Relaxed structures from a DFT study of these cases, among others:
- the vacancy left by removing a top Al atom (originally bonded to 5 F) and 3 F on α-AlF3(01-12) at its fivefold site
- the reaction Al* + 3 F* + HCl(g) → Al vacancy + AlF2Cl(g) + HF(g) at a top Al atom (originally bonded to 5 F) on α-AlF3(01-12) at its fivefold site
- the reaction Al* + 3 F* → Al vacancy + AlF3(g) at a top Al atom (originally bonded to 5 F) on α-AlF3(01-12) at its fivefold site
- the reaction AlCl* + 2 F* → Al vacancy + AlF2Cl(g) at a top Al atom (originally bonded to 5 F) on α-AlF3(01-12) at its fivefold site
- the reaction Al* + F* + HCl(g) → AlCl* + HF(g) at a top Al atom (originally bonded to 5 F) on α-AlF3(01-12) at its fivefold site
- the etch reaction AlF3(s) + HCl(g) → AlF2Cl(g) + HF(g) of bulk AlF3 (R-3c)
- a top Al atom (originally bonded to 5 F) carrying 1 Cl (the surface has 1 F fewer) on α-AlF3(01-12) at its fivefold site
- the reaction Al* + 3 F* + SiCl4(g) → Al vacancy + AlF2Cl(g) + SiFCl3(g) at a top Al atom (originally bonded to 5 F) on α-AlF3(01-12) at its fivefold site

They can include metastable forms and reference structures, such as a clean host or a free molecule. Learned potentials proposed many of the starting structures, and made any amorphous part.

A slab (48 Al and 144 F atoms), relaxed in r2SCAN+rVV10 with the first 56 atoms held:
192
Lattice="13.872 0 0 0.5614 13.8607 0 0 0 30" pbc="T T F"
F 6.68 0.451 6
F 13.616 0.451 6.001
F 3.353 3.916 6
F 10.285 3.914 6.001
F 6.958 7.379 6.001
F 13.898 7.383 6
F 3.633 10.847 6
F 10.57 10.849 6
F 1.965 0.369 7.363
F 8.901 0.369 7.363
F 3.991 1.794 7.396
F 10.927 1.794 7.397
F 5.574 3.834 7.363
F 12.509 3.834 7.362
F 0.663 5.26 7.395
F 7.6 5.259 7.396
F 2.246 7.3 7.363
F 9.181 7.299 7.362
F 4.272 8.725 7.396
F 11.207 8.725 7.395
F 5.854 10.765 7.363
F 12.791 10.765 7.363
F 0.944 12.19 7.396
F 7.88 12.19 7.396
Al 0.153 0.141 7.579
Al 7.089 0.141 7.579
Al 3.762 3.606 7.579
Al 10.697 3.606 7.58
Al 0.434 7.072 7.579
Al 7.37 7.071 7.579
Al 4.042 10.536 7.579
Al 10.978 10.537 7.579
Al 3.605 0.18 7.966
Al 10.541 0.18 7.967
Al 0.277 3.646 7.966
Al 7.214 3.645 7.967
Al 3.886 7.111 7.966
Al 10.822 7.111 7.965
Al 0.559 10.576 7.966
Al 7.494 10.576 7.966
F 6.93 1.913 8.076
F 13.866 1.913 8.076
F 2.002 3.298 8.083
F 8.938 3.297 8.086
F 3.603 5.378 8.076
F 10.539 5.378 8.075
F 5.611 6.763 8.085
F 12.546 6.763 8.082
F 7.211 8.843 8.075
F 14.147 8.843 8.077
F 2.283 10.227 8.084
F 9.219 10.228 8.083
F 3.883 12.308 8.076
F 10.819 12.308 8.077
F 5.891 13.693 8.084
F 12.827 13.693 8.084
F 4.14 3.339 9.424
F 11.076 3.34 9.424
F 0.811 6.805 9.424
F 7.748 6.805 9.424
F 4.421 10.27 9.424
F 11.356 10.269 9.424
F 1.093 13.735 9.424
F 8.029 13.735 9.424
F 3.295 0.602 9.616
F 10.23 0.602 9.617
F 6.902 4.068 9.616
F 13.839 4.068 9.616
F 3.575 7.533 9.616
F 10.511 7.533 9.615
F 7.184 10.997 9.616
F 14.12 10.998 9.616
F 5.458 0.596 10.88
F 12.394 0.596 10.88
F 0.669 2.015 10.884
F 7.605 2.014 10.884
F 2.131 4.062 10.88
F 9.067 4.062 10.881
F 4.277 5.479 10.884
F 11.213 5.48 10.884
F 5.739 7.526 10.88
F 12.675 7.527 10.879
F 0.95 8.945 10.883
F 7.886 8.945 10.884
F 2.412 10.992 10.881
F 9.348 10.992 10.881
F 4.558 12.41 10.884
F 11.494 12.41 10.884
Al 0.274 0.275 11.142
Al 7.21 0.275 11.142
Al 3.882 3.74 11.142
Al 10.818 3.74 11.143
Al 0.554 7.206 11.142
Al 7.491 7.205 11.142
Al 4.164 10.67 11.142
Al 11.1 10.671 11.142
Al 3.745 0.278 11.353
Al 10.681 0.278 11.353
Al 0.417 3.744 11.353
Al 7.353 3.743 11.353
Al 4.026 7.208 11.353
Al 10.961 7.209 11.352
Al 0.699 10.674 11.353
Al 7.635 10.673 11.353
F 3.495 2.041 11.614
F 10.431 2.041 11.615
F 5.6 3.419 11.611
F 12.536 3.419 11.612
F 7.104 5.507 11.615
F 14.039 5.507 11.614
F 2.272 6.885 11.611
F 9.208 6.885 11.612
F 3.776 8.972 11.615
F 10.712 8.972 11.615
F 5.881 10.349 11.612
F 12.817 10.35 11.611
F 7.384 12.437 11.615
F 14.321 12.437 11.615
F 2.553 13.815 11.612
F 9.489 13.815 11.612
F 6.905 0.739 12.879
F 13.841 0.74 12.878
F 3.576 4.203 12.879
F 10.513 4.203 12.879
F 7.184 7.669 12.879
F 14.12 7.67 12.879
F 3.86 11.133 12.879
F 10.795 11.134 12.879
F 4.135 0.005 13.071
F 11.071 0.006 13.072
F 0.807 3.472 13.072
F 7.744 3.471 13.071
F 4.416 6.935 13.071
F 11.351 6.935 13.07
F 1.089 10.4 13.071
F 8.024 10.399 13.071
F 2.121 0.626 14.418
F 9.057 0.625 14.421
F 4.264 2.138 14.415
F 11.2 2.139 14.413
F 5.728 4.09 14.42
F 12.664 4.091 14.421
F 0.936 5.606 14.413
F 7.872 5.605 14.413
F 2.4 7.558 14.416
F 9.336 7.556 14.417
F 4.547 9.068 14.414
F 11.483 9.069 14.41
F 6.011 11.019 14.424
F 12.947 11.021 14.424
F 1.22 12.535 14.406
F 8.154 12.534 14.408
Al 0.379 0.411 14.528
Al 7.314 0.41 14.529
Al 3.985 3.875 14.529
Al 10.921 3.876 14.53
Al 0.657 7.343 14.529
Al 7.593 7.342 14.529
Al 4.268 10.805 14.529
Al 11.204 10.806 14.529
Al 3.885 0.392 14.916
Al 10.822 0.393 14.917
Al 0.556 3.86 14.917
Al 7.492 3.859 14.916
Al 4.163 7.323 14.915
Al 11.1 7.324 14.914
Al 0.841 10.791 14.916
Al 7.776 10.789 14.917
F 5.686 0.09 15.099
F 12.623 0.09 15.097
F 0.255 2.058 15.131
F 7.19 2.057 15.132
F 2.357 3.555 15.099
F 9.293 3.556 15.099
F 3.861 5.522 15.129
F 10.797 5.523 15.131
F 5.964 7.02 15.099
F 12.901 7.022 15.098
F 0.535 8.99 15.134
F 7.47 8.988 15.133
F 2.64 10.484 15.097
F 9.576 10.484 15.097
F 4.143 12.452 15.13
F 11.08 12.453 15.131
F 3.588 0.807 16.496
F 10.533 0.814 16.497
F 0.264 4.281 16.496
F 7.198 4.279 16.495
F 3.866 7.739 16.495
F 10.806 7.746 16.493
F 0.559 11.222 16.494
F 7.49 11.215 16.496

A slab (48 Al, 1 Cl and 143 F atoms), relaxed in r2SCAN+rVV10 with the first 56 atoms held:
192
Lattice="13.872 0 0 0.5614 13.8607 0 0 0 30" pbc="T T F"
F 6.68 0.451 6
F 13.616 0.451 6.001
F 3.353 3.916 6
F 10.285 3.914 6.001
F 6.958 7.379 6.001
F 13.898 7.383 6
F 3.633 10.847 6
F 10.57 10.849 6
F 1.965 0.369 7.363
F 8.901 0.369 7.363
F 3.991 1.794 7.396
F 10.927 1.794 7.397
F 5.574 3.834 7.363
F 12.509 3.834 7.362
F 0.663 5.26 7.395
F 7.6 5.259 7.396
F 2.246 7.3 7.363
F 9.181 7.299 7.362
F 4.272 8.725 7.396
F 11.207 8.725 7.395
F 5.854 10.765 7.363
F 12.791 10.765 7.363
F 0.944 12.19 7.396
F 7.88 12.19 7.396
Al 0.153 0.141 7.579
Al 7.089 0.141 7.579
Al 3.762 3.606 7.579
Al 10.697 3.606 7.58
Al 0.434 7.072 7.579
Al 7.37 7.071 7.579
Al 4.042 10.536 7.579
Al 10.978 10.537 7.579
Al 3.605 0.18 7.966
Al 10.541 0.18 7.967
Al 0.277 3.646 7.966
Al 7.214 3.645 7.967
Al 3.886 7.111 7.966
Al 10.822 7.111 7.965
Al 0.559 10.576 7.966
Al 7.494 10.576 7.966
F 6.93 1.913 8.076
F 13.866 1.913 8.076
F 2.002 3.298 8.083
F 8.938 3.297 8.086
F 3.603 5.378 8.076
F 10.539 5.378 8.075
F 5.611 6.763 8.085
F 12.546 6.763 8.082
F 7.211 8.843 8.075
F 14.147 8.843 8.077
F 2.283 10.227 8.084
F 9.219 10.228 8.083
F 3.883 12.308 8.076
F 10.819 12.308 8.077
F 5.891 13.693 8.084
F 12.827 13.693 8.084
F 4.138 3.338 9.419
F 11.067 3.347 9.439
F 0.807 6.806 9.426
F 7.751 6.803 9.423
F 4.42 10.268 9.423
F 11.359 10.264 9.42
F 1.093 13.735 9.423
F 8.028 13.73 9.421
F 3.295 0.602 9.616
F 10.233 0.615 9.615
F 6.907 4.074 9.612
F 13.837 4.071 9.615
F 3.577 7.534 9.616
F 10.523 7.519 9.624
F 7.181 10.997 9.614
F 14.121 10.999 9.616
F 5.459 0.594 10.883
F 12.396 0.601 10.881
F 0.673 2.015 10.879
F 7.602 2.011 10.87
F 2.132 4.067 10.871
F 9.068 4.059 10.913
F 4.279 5.48 10.88
F 11.215 5.477 10.909
F 5.743 7.53 10.882
F 12.673 7.523 10.915
F 0.948 8.946 10.878
F 7.888 8.941 10.878
F 2.413 10.991 10.885
F 9.348 10.989 10.869
F 4.559 12.409 10.882
F 11.5 12.414 10.851
Al 0.275 0.276 11.141
Al 7.212 0.272 11.138
Al 3.878 3.74 11.137
Al 0.559 7.207 11.144
Al 7.493 7.203 11.14
Al 4.166 10.669 11.141
Al 11.1 10.676 11.135
Al 10.821 3.74 11.17
Al 0.42 3.745 11.348
Al 7.344 3.74 11.341
Al 7.637 10.67 11.346
Al 3.745 0.278 11.352
Al 10.685 0.275 11.35
Al 4.031 7.208 11.351
Al 10.96 7.203 11.376
Al 0.698 10.675 11.354
F 3.489 2.041 11.611
F 10.436 2.039 11.638
F 5.59 3.414 11.593
F 12.542 3.414 11.613
F 7.098 5.506 11.608
F 14.045 5.508 11.618
F 2.278 6.884 11.611
F 9.208 6.882 11.617
F 3.778 8.97 11.616
F 10.707 8.972 11.611
F 5.884 10.345 11.608
F 12.814 10.353 11.612
F 7.388 12.432 11.612
F 14.319 12.438 11.613
F 2.553 13.812 11.61
F 9.493 13.812 11.604
F 6.917 0.727 12.876
F 13.845 0.739 12.877
F 3.585 4.201 12.878
F 10.536 4.214 12.926
F 7.208 7.663 12.882
F 14.143 7.684 12.878
F 3.873 11.13 12.878
F 10.8 11.197 12.855
F 4.129 0.006 13.07
F 7.682 3.448 13.051
F 0.836 3.476 13.059
F 4.434 6.931 13.066
F 11.313 6.887 13.119
F 1.083 10.4 13.072
F 8.03 10.389 13.061
F 11.633 13.837 13.067
F 11.524 9.115 14.141
F 12.672 4.099 14.327
F 2.125 0.633 14.44
F 9.063 0.616 14.435
F 4.26 2.136 14.416
F 11.281 2.076 14.401
F 0.939 5.626 14.421
F 7.9 5.582 14.376
F 2.43 7.572 14.405
F 4.581 9.064 14.408
F 6.03 11.024 14.426
F 1.248 12.533 14.382
F 8.175 12.517 14.406
Al 0.383 0.407 14.526
Al 7.319 0.392 14.527
Al 3.977 3.873 14.533
F 5.722 4.091 14.464
Al 7.611 7.316 14.53
Al 0.693 7.367 14.524
F 9.36 7.56 14.495
Al 4.29 10.801 14.526
Al 11.219 10.818 14.496
F 12.962 11.039 14.468
Al 10.939 3.779 14.567
Al 3.892 0.386 14.919
Al 10.835 0.363 14.919
F 9.257 3.376 14.945
Al 7.498 3.823 14.89
Al 0.542 3.865 14.89
Al 4.188 7.32 14.909
Al 11.154 7.507 14.917
Al 0.868 10.805 14.923
Al 7.797 10.769 14.905
F 12.639 0.043 15.101
F 5.687 0.054 15.082
F 7.145 2.03 15.131
F 0.237 2.059 15.11
F 2.346 3.561 15.1
F 3.853 5.526 15.124
F 5.985 6.989 15.097
F 12.923 7.1 15.075
F 0.573 9.008 15.146
F 7.471 8.971 15.119
F 9.601 10.448 15.054
F 2.664 10.472 15.087
F 4.147 12.446 15.128
F 11.067 12.443 15.143
Cl 10.774 5.441 15.995
F 10.977 8.289 16.385
F 3.619 0.803 16.503
F 10.561 0.818 16.493
F 0.221 4.275 16.466
F 7.306 4.273 16.477
F 3.896 7.743 16.488
F 7.53 11.182 16.49
F 0.62 11.255 16.501

A slab (48 Al, 1 Cl and 143 F atoms), relaxed in r2SCAN+rVV10 with the first 56 atoms held:
192
Lattice="13.872 0 0 0.5614 13.8607 0 0 0 30" pbc="T T F"
F 6.68 0.451 6
F 13.616 0.451 6.001
F 3.353 3.916 6
F 10.285 3.914 6.001
F 6.958 7.379 6.001
F 13.898 7.383 6
F 3.633 10.847 6
F 10.57 10.849 6
F 1.965 0.369 7.363
F 8.901 0.369 7.363
F 3.991 1.794 7.396
F 10.927 1.794 7.397
F 5.574 3.834 7.363
F 12.509 3.834 7.362
F 0.663 5.26 7.395
F 7.6 5.259 7.396
F 2.246 7.3 7.363
F 9.181 7.299 7.362
F 4.272 8.725 7.396
F 11.207 8.725 7.395
F 5.854 10.765 7.363
F 12.791 10.765 7.363
F 0.944 12.19 7.396
F 7.88 12.19 7.396
Al 0.153 0.141 7.579
Al 7.089 0.141 7.579
Al 3.762 3.606 7.579
Al 10.697 3.606 7.58
Al 0.434 7.072 7.579
Al 7.37 7.071 7.579
Al 4.042 10.536 7.579
Al 10.978 10.537 7.579
Al 3.605 0.18 7.966
Al 10.541 0.18 7.967
Al 0.277 3.646 7.966
Al 7.214 3.645 7.967
Al 3.886 7.111 7.966
Al 10.822 7.111 7.965
Al 0.559 10.576 7.966
Al 7.494 10.576 7.966
F 6.93 1.913 8.076
F 13.866 1.913 8.076
F 2.002 3.298 8.083
F 8.938 3.297 8.086
F 3.603 5.378 8.076
F 10.539 5.378 8.075
F 5.611 6.763 8.085
F 12.546 6.763 8.082
F 7.211 8.843 8.075
F 14.147 8.843 8.077
F 2.283 10.227 8.084
F 9.219 10.228 8.083
F 3.883 12.308 8.076
F 10.819 12.308 8.077
F 5.891 13.693 8.084
F 12.827 13.693 8.084
F 4.142 3.339 9.419
F 11.069 3.35 9.441
F 0.815 6.804 9.421
F 7.747 6.804 9.427
F 4.421 10.271 9.423
F 11.357 10.269 9.419
F 1.092 13.735 9.423
F 8.031 13.737 9.421
F 3.293 0.602 9.615
F 10.229 0.604 9.615
F 6.918 4.064 9.622
F 13.822 4.065 9.615
F 3.578 7.533 9.617
F 10.508 7.523 9.615
F 7.181 10.995 9.615
F 14.119 11.001 9.615
F 2.121 4.059 10.843
F 5.46 0.6 10.871
F 12.392 0.594 10.887
F 0.663 2.016 10.878
F 7.611 2.017 10.904
F 9.068 4.066 10.905
F 4.277 5.479 10.887
F 11.207 5.475 10.93
F 5.74 7.525 10.884
F 12.677 7.528 10.862
F 0.951 8.947 10.881
F 7.884 8.943 10.888
F 2.413 10.995 10.876
F 9.345 10.996 10.875
F 4.562 12.413 10.885
F 11.495 12.41 10.871
Al 0.275 0.277 11.14
Al 7.209 0.273 11.136
Al 3.872 3.742 11.133
Al 0.555 7.207 11.138
Al 7.492 7.203 11.146
Al 4.163 10.672 11.14
Al 11.099 10.675 11.135
Al 10.814 3.735 11.173
Al 10.677 0.274 11.35
Al 10.964 7.218 11.347
Al 0.699 10.676 11.35
Al 3.747 0.281 11.351
Al 0.416 3.745 11.351
Al 7.356 3.744 11.372
Al 4.026 7.209 11.354
Al 7.633 10.673 11.351
F 3.492 2.043 11.608
F 10.426 2.033 11.616
F 5.597 3.414 11.598
F 12.534 3.422 11.633
F 7.103 5.505 11.627
F 14.041 5.508 11.612
F 2.272 6.885 11.609
F 9.209 6.889 11.614
F 3.776 8.973 11.614
F 10.707 8.981 11.599
F 5.88 10.348 11.611
F 12.817 10.352 11.609
F 7.378 12.435 11.608
F 14.321 12.439 11.614
F 2.556 13.815 11.61
F 9.485 13.807 11.606
F 6.904 0.727 12.87
F 13.851 0.746 12.873
F 3.493 4.196 12.856
F 10.484 4.153 12.941
F 7.183 7.655 12.888
F 14.124 7.671 12.875
F 3.86 11.14 12.875
F 10.795 11.144 12.87
F 4.149 0.03 13.071
F 0.823 3.475 13.067
F 7.795 3.503 13.108
F 4.416 6.934 13.071
F 11.382 6.99 13.052
F 1.094 10.407 13.066
F 8.022 10.396 13.068
F 11.598 13.848 13.071
F 5.672 4.175 14.098
F 2.139 0.651 14.402
F 11.221 2.119 14.35
F 12.709 4.078 14.424
F 0.942 5.614 14.426
F 2.407 7.562 14.409
F 9.335 7.562 14.382
F 4.548 9.077 14.398
F 11.498 9.096 14.405
F 6.014 11.025 14.428
F 12.955 11.049 14.409
F 1.255 12.542 14.402
F 8.164 12.538 14.376
Al 0.398 0.416 14.519
Al 7.296 0.408 14.522
F 9.035 0.657 14.503
F 4.298 2.167 14.454
Al 3.976 3.901 14.496
F 7.85 5.606 14.531
Al 0.666 7.354 14.526
Al 7.597 7.361 14.541
Al 4.269 10.813 14.525
Al 11.211 10.829 14.52
Al 10.988 3.871 14.584
Al 3.89 0.402 14.92
Al 10.839 0.398 14.913
Al 0.584 3.858 14.925
Al 7.276 3.89 14.904
Al 4.166 7.335 14.914
Al 11.113 7.359 14.889
Al 0.848 10.804 14.909
Al 7.784 10.803 14.909
F 7.051 2.073 15.045
F 10.865 5.579 15.026
F 5.681 0.054 15.107
F 12.641 0.073 15.06
F 0.27 2.055 15.136
F 2.368 3.56 15.104
F 3.878 5.529 15.137
F 5.963 7.054 15.104
F 12.915 7.059 15.108
F 0.548 9.006 15.122
F 7.485 9.003 15.147
F 2.646 10.487 15.099
F 9.583 10.494 15.085
F 4.135 12.461 15.117
F 11.073 12.464 15.132
Cl 9.332 3.495 15.976
F 6.553 4.233 16.373
F 3.583 0.799 16.502
F 10.637 0.789 16.512
F 0.279 4.271 16.505
F 3.861 7.766 16.489
F 10.78 7.76 16.467
F 0.553 11.231 16.486
F 7.508 11.249 16.485

A slab (48 Al, 1 Cl and 143 F atoms), relaxed in r2SCAN+rVV10 with the first 56 atoms held:
192
Lattice="13.872 0 0 0.5614 13.8607 0 0 0 30" pbc="T T F"
F 6.68 0.451 6
F 13.616 0.451 6.001
F 3.353 3.916 6
F 10.285 3.914 6.001
F 6.958 7.379 6.001
F 13.898 7.383 6
F 3.633 10.847 6
F 10.57 10.849 6
F 1.965 0.369 7.363
F 8.901 0.369 7.363
F 3.991 1.794 7.396
F 10.927 1.794 7.397
F 5.574 3.834 7.363
F 12.509 3.834 7.362
F 0.663 5.26 7.395
F 7.6 5.259 7.396
F 2.246 7.3 7.363
F 9.181 7.299 7.362
F 4.272 8.725 7.396
F 11.207 8.725 7.395
F 5.854 10.765 7.363
F 12.791 10.765 7.363
F 0.944 12.19 7.396
F 7.88 12.19 7.396
Al 0.153 0.141 7.579
Al 7.089 0.141 7.579
Al 3.762 3.606 7.579
Al 10.697 3.606 7.58
Al 0.434 7.072 7.579
Al 7.37 7.071 7.579
Al 4.042 10.536 7.579
Al 10.978 10.537 7.579
Al 3.605 0.18 7.966
Al 10.541 0.18 7.967
Al 0.277 3.646 7.966
Al 7.214 3.645 7.967
Al 3.886 7.111 7.966
Al 10.822 7.111 7.965
Al 0.559 10.576 7.966
Al 7.494 10.576 7.966
F 6.93 1.913 8.076
F 13.866 1.913 8.076
F 2.002 3.298 8.083
F 8.938 3.297 8.086
F 3.603 5.378 8.076
F 10.539 5.378 8.075
F 5.611 6.763 8.085
F 12.546 6.763 8.082
F 7.211 8.843 8.075
F 14.147 8.843 8.077
F 2.283 10.227 8.084
F 9.219 10.228 8.083
F 3.883 12.308 8.076
F 10.819 12.308 8.077
F 5.891 13.693 8.084
F 12.827 13.693 8.084
F 4.117 3.358 9.434
F 11.075 3.351 9.447
F 0.809 6.808 9.425
F 7.749 6.806 9.426
F 4.42 10.269 9.419
F 11.356 10.27 9.422
F 1.088 13.739 9.427
F 8.042 13.723 9.409
F 3.285 0.601 9.609
F 10.234 0.606 9.618
F 6.93 4.084 9.608
F 13.834 4.058 9.624
F 3.577 7.521 9.619
F 10.506 7.522 9.617
F 7.179 10.987 9.616
F 14.114 11 9.616
F 5.466 0.591 10.844
F 12.394 0.599 10.898
F 0.67 2.02 10.898
F 7.639 2.006 10.869
F 2.122 4.069 10.884
F 9.082 4.066 10.904
F 4.283 5.476 10.934
F 11.209 5.477 10.937
F 5.74 7.525 10.881
F 12.668 7.529 10.869
F 7.875 8.934 10.906
F 0.942 8.951 10.89
F 2.406 11 10.872
F 9.342 10.988 10.875
F 4.563 12.41 10.863
F 11.496 12.413 10.88
Al 0.28 0.281 11.146
Al 7.213 0.267 11.115
Al 0.549 7.209 11.143
Al 7.484 7.193 11.145
Al 4.157 10.677 11.134
Al 11.096 10.677 11.137
Al 3.871 3.735 11.185
Al 10.824 3.737 11.181
Al 3.751 0.277 11.335
Al 7.359 3.732 11.332
Al 7.627 10.668 11.349
Al 10.68 0.279 11.356
Al 0.425 3.749 11.374
Al 4.021 7.212 11.357
Al 10.957 7.217 11.351
Al 0.695 10.681 11.353
F 5.614 3.346 11.519
F 3.484 2.023 11.603
F 10.43 2.038 11.629
F 12.54 3.425 11.649
F 7.113 5.491 11.61
F 14.033 5.513 11.62
F 2.265 6.894 11.614
F 9.203 6.89 11.617
F 3.766 8.983 11.6
F 10.705 8.98 11.608
F 5.873 10.352 11.614
F 12.812 10.356 11.615
F 7.382 12.431 11.6
F 14.315 12.444 11.619
F 2.558 13.802 11.607
F 9.488 13.804 11.605
F 6.907 0.728 12.84
F 13.852 0.755 12.88
F 3.518 4.14 12.911
F 7.167 7.608 12.906
F 14.092 7.672 12.878
F 3.849 11.163 12.867
F 10.784 11.152 12.872
F 4.179 0.002 13.043
F 10.51 4.168 12.965
F 11.031 0.007 13.087
F 0.813 3.493 13.105
F 7.836 3.492 13.067
F 4.427 7.003 13.069
F 11.349 6.974 13.068
F 1.091 10.419 13.074
F 8.015 10.38 13.066
F 5.728 4.382 13.711
F 2.163 0.657 14.347
F 4.399 2.167 14.329
F 2.378 7.611 14.347
F 8.177 12.525 14.322
F 11.154 2.139 14.404
F 9.287 7.477 14.405
F 4.525 9.128 14.404
F 11.459 9.091 14.391
F 6.009 11.048 14.419
F 12.945 11.038 14.405
F 1.241 12.56 14.421
Al 0.419 0.436 14.522
Al 7.296 0.383 14.485
F 9.024 0.646 14.529
F 0.944 5.631 14.463
Al 0.648 7.366 14.528
Al 11.203 10.83 14.518
Al 4.258 10.862 14.521
Al 4.178 3.931 14.592
Al 10.977 3.882 14.621
F 12.715 4.043 14.566
Al 7.545 7.373 14.572
Al 7.101 3.859 14.739
F 7.686 5.594 14.728
Al 10.837 0.398 14.935
Al 3.918 0.453 14.864
Al 4.114 7.392 14.897
Al 11.09 7.357 14.895
Al 0.838 10.814 14.916
Al 7.779 10.816 14.895
F 7.019 2.067 14.956
Al 0.686 3.859 14.969
F 5.7 0.033 15.096
F 12.646 0.126 15.067
F 2.493 3.578 15.125
F 3.889 5.608 15.075
F 10.853 5.571 15.091
F 12.892 7.07 15.113
F 0.535 9.015 15.136
F 2.636 10.531 15.11
F 9.577 10.507 15.091
F 4.139 12.505 15.117
F 11.086 12.465 15.143
F 0.346 2.057 15.178
F 5.914 7.151 15.162
F 7.497 9.023 15.154
Cl 9.143 3.537 15.937
F 5.665 3.884 15.88
F 3.621 0.902 16.434
F 10.619 0.792 16.533
F 3.758 7.812 16.468
F 10.743 7.789 16.464
F 0.521 11.239 16.491
F 7.507 11.289 16.465
F 0.421 4.266 16.558

A slab (48 Al, 1 Cl and 143 F atoms), relaxed in r2SCAN+rVV10 with the first 56 atoms held:
192
Lattice="13.872 0 0 0.5614 13.8607 0 0 0 30" pbc="T T F"
F 6.68 0.451 6
F 13.616 0.451 6.001
F 3.353 3.916 6
F 10.285 3.914 6.001
F 6.958 7.379 6.001
F 13.898 7.383 6
F 3.633 10.847 6
F 10.57 10.849 6
F 1.965 0.369 7.363
F 8.901 0.369 7.363
F 3.991 1.794 7.396
F 10.927 1.794 7.397
F 5.574 3.834 7.363
F 12.509 3.834 7.362
F 0.663 5.26 7.395
F 7.6 5.259 7.396
F 2.246 7.3 7.363
F 9.181 7.299 7.362
F 4.272 8.725 7.396
F 11.207 8.725 7.395
F 5.854 10.765 7.363
F 12.791 10.765 7.363
F 0.944 12.19 7.396
F 7.88 12.19 7.396
Al 0.153 0.141 7.579
Al 7.089 0.141 7.579
Al 3.762 3.606 7.579
Al 10.697 3.606 7.58
Al 0.434 7.072 7.579
Al 7.37 7.071 7.579
Al 4.042 10.536 7.579
Al 10.978 10.537 7.579
Al 3.605 0.18 7.966
Al 10.541 0.18 7.967
Al 0.277 3.646 7.966
Al 7.214 3.645 7.967
Al 3.886 7.111 7.966
Al 10.822 7.111 7.965
Al 0.559 10.576 7.966
Al 7.494 10.576 7.966
F 6.93 1.913 8.076
F 13.866 1.913 8.076
F 2.002 3.298 8.083
F 8.938 3.297 8.086
F 3.603 5.378 8.076
F 10.539 5.378 8.075
F 5.611 6.763 8.085
F 12.546 6.763 8.082
F 7.211 8.843 8.075
F 14.147 8.843 8.077
F 2.283 10.227 8.084
F 9.219 10.228 8.083
F 3.883 12.308 8.076
F 10.819 12.308 8.077
F 5.891 13.693 8.084
F 12.827 13.693 8.084
F 4.142 3.342 9.422
F 0.817 6.808 9.421
F 7.741 6.804 9.43
F 4.42 10.273 9.425
F 11.353 10.266 9.416
F 1.096 13.735 9.426
F 8.022 13.727 9.42
F 11.051 3.369 9.481
F 3.296 0.612 9.615
F 10.227 0.593 9.616
F 6.892 4.113 9.589
F 13.863 4.065 9.62
F 3.578 7.537 9.616
F 10.502 7.503 9.618
F 7.178 10.992 9.618
F 14.118 11.002 9.615
F 7.607 2.016 10.841
F 5.458 0.602 10.879
F 12.397 0.593 10.878
F 0.692 2.012 10.877
F 2.154 4.079 10.912
F 9.069 4.067 10.942
F 4.287 5.487 10.883
F 5.737 7.528 10.89
F 12.671 7.524 10.856
F 0.95 8.95 10.879
F 7.868 8.94 10.913
F 2.41 10.999 10.878
F 9.334 10.991 10.874
F 4.558 12.418 10.881
F 11.486 12.401 10.869
F 11.206 5.466 10.976
Al 0.273 0.282 11.147
Al 7.21 0.273 11.134
Al 3.891 3.746 11.139
Al 0.546 7.207 11.14
Al 7.487 7.202 11.147
Al 4.157 10.68 11.141
Al 11.093 10.667 11.132
Al 3.741 0.285 11.348
Al 7.354 3.746 11.261
Al 10.831 3.727 11.279
Al 10.684 0.267 11.356
Al 0.426 3.741 11.364
Al 4.017 7.218 11.353
Al 10.961 7.205 11.355
Al 0.693 10.678 11.352
Al 7.627 10.677 11.356
F 10.414 2.01 11.623
F 3.503 2.052 11.623
F 5.618 3.404 11.567
F 12.565 3.389 11.627
F 7.095 5.492 11.618
F 14.042 5.508 11.609
F 2.27 6.891 11.612
F 9.195 6.886 11.617
F 3.773 8.981 11.618
F 10.697 8.972 11.583
F 12.812 10.348 11.607
F 5.872 10.358 11.615
F 7.373 12.442 11.624
F 14.321 12.442 11.615
F 2.557 13.818 11.616
F 9.476 13.806 11.605
F 13.845 0.747 12.887
F 6.894 0.776 12.875
F 3.73 4.222 12.903
F 7.154 7.593 12.907
F 14.108 7.691 12.868
F 10.776 11.112 12.863
F 3.856 11.151 12.882
F 7.661 3.454 13.004
F 10.549 4.075 13.029
F 4.137 0.01 13.07
F 0.876 3.454 13.057
F 4.407 6.957 13.078
F 11.368 7.005 13.057
F 1.094 10.417 13.069
F 8.003 10.387 13.075
F 11.638 13.817 13.058
F 9.031 0.653 14.339
F 12.741 4.128 14.344
F 0.974 5.629 14.315
F 2.125 0.646 14.439
F 11.165 2.077 14.385
F 4.347 2.159 14.351
F 9.281 7.545 14.37
F 2.39 7.591 14.422
F 4.533 9.092 14.434
F 11.474 9.07 14.417
F 6.002 11.037 14.426
F 12.941 11.023 14.401
F 8.159 12.528 14.379
F 1.209 12.561 14.425
Al 0.361 0.443 14.548
Al 7.324 0.391 14.512
Al 0.638 7.343 14.519
Al 4.257 10.835 14.535
Al 11.195 10.798 14.514
Al 3.991 3.869 14.571
Al 7.569 7.364 14.565
Al 7.546 3.768 14.697
F 7.782 5.554 14.71
Al 3.891 0.416 14.895
Al 10.808 0.394 14.911
Al 11.044 3.818 14.9
Al 0.56 3.895 14.899
F 5.795 4.073 14.858
Al 11.086 7.312 14.896
Al 4.127 7.353 14.914
Al 0.823 10.804 14.911
Al 7.773 10.798 14.916
F 10.713 5.584 14.986
F 5.704 0.1 15.09
F 12.612 0.105 15.132
F 0.262 2.088 15.149
F 2.387 3.511 15.066
F 9.171 3.557 15.148
F 3.866 5.53 15.115
F 5.935 7.046 15.121
F 12.895 7.016 15.108
F 0.524 8.998 15.117
F 2.632 10.517 15.104
F 9.56 10.474 15.087
F 11.06 12.438 15.082
F 4.149 12.484 15.148
F 7.188 2.077 15.176
F 7.444 9.002 15.16
F 10.344 0.649 16.481
F 3.666 0.916 16.464
F 0.496 4.435 16.462
F 3.858 7.726 16.509
F 10.727 7.758 16.457
F 0.535 11.214 16.494
F 7.484 11.251 16.487
Cl 11.431 3.556 16.974
